Relaxed structures: Ni(111) on BaO-ended BaTiO3(001) (cubic perovskite structure)

The metal film is strained to fit the substrate, and the learned potential PET-MAD placed it. DFT then relaxed the substrate's upper half and the film's two nearest planes, with the rest of the film rigid.

The substrate's slab alone (15 Ba, 45 O and 15 Ti atoms), relaxed in r2SCAN+rVV10:
75
Lattice="3.9824 7.9648 0 -7.9648 3.9824 0 0 0 30.0837" pbc="T T F"
O -0.102 1.928 5.5
O -6.037 3.88 5.5
O -2.054 3.88 5.5
O 1.928 3.88 5.5
O -4.084 5.91 5.5
O -0.102 5.91 5.5
O -2.054 7.863 5.5
O 1.928 7.863 5.5
O -4.084 9.892 5.5
O -0.102 9.892 5.5
Ti -1.915 2.065 5.63
Ti -5.898 6.048 5.63
Ti -1.915 6.048 5.63
Ti 2.067 6.048 5.63
Ti -1.915 10.03 5.63
Ba -7.955 3.991 7.445
Ba -3.973 3.991 7.445
Ba 0.009 3.991 7.445
Ba -3.973 7.974 7.445
Ba 0.009 7.974 7.445
O -2.004 1.978 7.501
O -5.986 5.961 7.501
O -2.004 5.961 7.501
O 1.979 5.961 7.501
O -2.004 9.943 7.501
O -3.982 1.991 9.521
Ti -1.991 1.991 9.521
O 0 1.991 9.521
O -5.974 3.982 9.521
O -1.991 3.982 9.521
O 1.991 3.982 9.521
Ti -5.974 5.974 9.521
O -3.982 5.974 9.521
Ti -1.991 5.974 9.521
O 0 5.974 9.521
Ti 1.991 5.974 9.521
O -1.991 7.965 9.521
O 1.991 7.965 9.521
O -3.982 9.956 9.521
Ti -1.991 9.956 9.521
O -1.986 1.993 11.48
Ba -3.988 3.978 11.467
Ba -0.008 3.982 11.467
O -5.968 5.976 11.484
O -1.986 5.975 11.48
O 1.996 5.975 11.48
Ba -3.987 7.963 11.467
Ba -0.007 7.962 11.467
Ba 3.974 7.96 11.467
O -1.986 9.957 11.48
O -3.955 1.996 13.524
O 0.028 1.997 13.522
O -5.96 3.994 13.521
O -1.978 3.993 13.526
Ti -6.015 5.956 13.535
O -3.956 5.98 13.522
O 0.025 5.979 13.524
O -5.959 7.975 13.524
O -1.978 7.976 13.524
O 2.005 7.975 13.524
O -3.957 9.961 13.526
Ti -2.039 1.974 13.55
Ti -2.035 5.953 13.551
Ti 1.947 5.958 13.551
Ti -2.037 9.934 13.55
O -1.976 1.994 15.439
Ba -4.012 3.984 15.407
Ba -0.013 3.965 15.405
O -5.954 5.979 15.434
O -1.979 5.982 15.439
O 2.002 5.98 15.439
Ba -4.013 7.949 15.407
Ba -0.02 7.956 15.406
Ba 3.971 7.964 15.4
O -1.975 9.963 15.438

The substrate's slab alone (15 Ba, 45 O and 15 Ti atoms), relaxed in r2SCAN+rVV10:
75
Lattice="3.9824 7.9648 0 -7.9648 3.9824 0 0 0 30.0837" pbc="T T F"
O -0.102 1.928 5.5
O -6.037 3.88 5.5
O -2.054 3.88 5.5
O 1.928 3.88 5.5
O -4.084 5.91 5.5
O -0.102 5.91 5.5
O -2.054 7.863 5.5
O 1.928 7.863 5.5
O -4.084 9.892 5.5
O -0.102 9.892 5.5
Ti -1.915 2.065 5.63
Ti -5.898 6.048 5.63
Ti -1.915 6.048 5.63
Ti 2.067 6.048 5.63
Ti -1.915 10.03 5.63
Ba -7.955 3.991 7.445
Ba -3.973 3.991 7.445
Ba 0.009 3.991 7.445
Ba -3.973 7.974 7.445
Ba 0.009 7.974 7.445
O -2.004 1.978 7.501
O -5.986 5.961 7.501
O -2.004 5.961 7.501
O 1.979 5.961 7.501
O -2.004 9.943 7.501
O -3.982 1.991 9.521
Ti -1.991 1.991 9.521
O 0 1.991 9.521
O -5.974 3.982 9.521
O -1.991 3.982 9.521
O 1.991 3.982 9.521
Ti -5.974 5.974 9.521
O -3.982 5.974 9.521
Ti -1.991 5.974 9.521
O 0 5.974 9.521
Ti 1.991 5.974 9.521
O -1.991 7.965 9.521
O 1.991 7.965 9.521
O -3.982 9.956 9.521
Ti -1.991 9.956 9.521
O -1.996 1.994 11.474
Ba -3.978 3.977 11.462
Ba 0.004 3.977 11.462
O -5.978 5.977 11.474
O -1.996 5.977 11.474
O 1.986 5.977 11.474
Ba -3.978 7.959 11.462
Ba 0.004 7.959 11.462
O -1.996 9.959 11.474
Ba -3.978 11.941 11.462
Ti -1.962 1.958 13.539
O -0.019 1.999 13.515
O -5.983 4 13.515
O -2.001 4 13.515
O 1.982 4 13.515
Ti -5.945 5.94 13.539
Ti -1.962 5.94 13.539
Ti 2.02 5.941 13.539
O -4.001 5.981 13.515
O -0.019 5.981 13.515
O -2.001 7.982 13.515
O 1.982 7.982 13.515
Ti -1.962 9.923 13.539
O -4.001 9.963 13.515
O -0.019 9.963 13.515
O -2.002 2.001 15.428
Ba -3.97 3.967 15.396
Ba 0.012 3.967 15.396
O -5.985 5.983 15.428
O -2.002 5.983 15.428
O 1.98 5.983 15.428
Ba -3.97 7.949 15.396
Ba 0.012 7.95 15.396
O -2.002 9.965 15.428
Ba -3.97 11.932 15.396

The strained film alone (60 Ni atoms), relaxed in r2SCAN+rVV10:
60
Lattice="3.9824 7.9648 0 -7.9648 3.9824 0 0 0 30.0837" pbc="T T F"
Ni 0.108 1.212 17.756
Ni -1.75 2.805 17.756
Ni -5.998 3.601 17.756
Ni 0.639 3.601 17.756
Ni -3.609 4.398 17.756
Ni -1.22 5.194 17.756
Ni -5.467 5.991 17.756
Ni 1.17 5.991 17.756
Ni -3.078 6.787 17.756
Ni -0.689 7.584 17.756
Ni -4.936 8.38 17.756
Ni 1.701 8.38 17.756
Ni -2.547 9.177 17.756
Ni -0.158 9.973 17.756
Ni -4.405 10.77 17.756
Ni -1.298 1.448 19.728
Ni 1.091 2.245 19.728
Ni -3.157 3.041 19.728
Ni -7.404 3.838 19.728
Ni -0.767 3.837 19.728
Ni -5.015 4.634 19.728
Ni 1.622 4.634 19.728
Ni -2.626 5.43 19.728
Ni -0.236 6.227 19.728
Ni -4.484 7.023 19.728
Ni 2.153 7.023 19.728
Ni -2.095 7.82 19.728
Ni 0.295 8.616 19.728
Ni -3.953 9.413 19.728
Ni -1.564 10.209 19.728
Ni -2.704 1.681 21.71
Ni -0.315 2.478 21.71
Ni -4.562 3.274 21.71
Ni -2.173 4.071 21.71
Ni -6.421 4.867 21.71
Ni 0.216 4.867 21.71
Ni -4.032 5.663 21.71
Ni 2.606 5.663 21.71
Ni -1.642 6.46 21.71
Ni -5.89 7.256 21.71
Ni 0.747 7.256 21.71
Ni -3.501 8.053 21.71
Ni 3.137 8.053 21.71
Ni -1.111 8.849 21.71
Ni -2.97 10.442 21.71
Ni 0.128 1.15 23.712
Ni -1.731 2.743 23.712
Ni -5.979 3.54 23.712
Ni 0.659 3.539 23.712
Ni -3.589 4.336 23.712
Ni -1.2 5.133 23.712
Ni -5.447 5.929 23.712
Ni 1.19 5.929 23.712
Ni -3.058 6.725 23.712
Ni -0.669 7.522 23.712
Ni -4.917 8.318 23.712
Ni 1.721 8.318 23.712
Ni -2.527 9.115 23.712
Ni -0.138 9.911 23.712
Ni -4.385 10.708 23.712
